Relaxed crystal structures

SiC (Pnnm), relaxed in HSE06:
{"group": "Pnnm", "cell": {"a": 5.081, "b": 15.996, "c": 3.074}, "sites": [["Si", "4g", 0.8232, 0.0588, 0], ["C", "4g", 0.1982, 0.0586, 0], ["Si", "4g", 0.8235, 0.3889, 0], ["C", "4g", 0.1955, 0.3884, 0], ["Si", "4g", 0.3226, 0.2773, 0], ["C", "4g", 0.6978, 0.2777, 0]]}

SiC (P63mc), relaxed in HSE06:
{"group": "P6_3mc", "cell": {"a": 3.072, "c": 20.126}, "sites": [["Si", "2a", 0, 0, 0], ["C", "2a", 0, 0, 0.0938], ["Si", "2b", "1/3", "2/3", 0.125], ["C", "2b", "1/3", "2/3", 0.219], ["Si", "2a", 0, 0, 0.25], ["C", "2a", 0, 0, 0.3441], ["Si", "2b", "1/3", "2/3", 0.3751], ["C", "2b", "1/3", "2/3", 0.4692]]}

SiC (Pbca), relaxed in HSE06:
{"group": "Pbca", "cell": {"a": 12.32, "b": 5.329, "c": 5.108}, "sites": [["Si", "8c", 0.0663, 0.9121, 0.824], ["C", "8c", 0.0663, 0.9135, 0.1964], ["Si", "8c", 0.1876, 0.4162, 0.8233], ["C", "8c", 0.1878, 0.4154, 0.1962]]}

GeSi3C4 (Pmc21), relaxed in HSE06:
{"group": "Pmc2_1", "cell": {"a": 3.107, "b": 10.763, "c": 5.102}, "sites": [["Ge", "2a", 0, 0.0854, 0.997], ["C", "2a", 0, 0.0892, 0.3818], ["Si", "2a", 0, 0.5826, -0.0077], ["C", "2a", 0, 0.5821, 0.3676], ["Si", "2b", 0.5, 0.3367, -0.0072], ["C", "2b", 0.5, 0.3357, 0.3673], ["Si", "2b", 0.5, 0.8286, -0.0038], ["C", "2b", 0.5, 0.8262, 0.3643]]}

SiC (Pbca), relaxed in HSE06:
{"group": "Pbca", "cell": {"a": 18.473, "b": 5.326, "c": 5.081}, "sites": [["Si", "8c", 0.0442, 0.912, 0.824], ["C", "8c", 0.0442, 0.9141, 0.1976], ["Si", "8c", 0.1254, 0.4162, 0.8238], ["C", "8c", 0.1254, 0.4156, 0.1972], ["Si", "8c", 0.2085, 0.9167, 0.8232], ["C", "8c", 0.2085, 0.9165, 0.1985]]}

SiC (Pnma), relaxed in HSE06:
{"group": "Pnma", "cell": {"a": 5.138, "b": 9.247, "c": 5.332}, "sites": [["Si", "8d", 0.8242, 0.0882, 0.9122], ["C", "8d", 0.1955, 0.0882, 0.9131], ["Si", "4c", 0.8236, 0.25, 0.4161], ["C", "4c", 0.1942, 0.25, 0.4141]]}
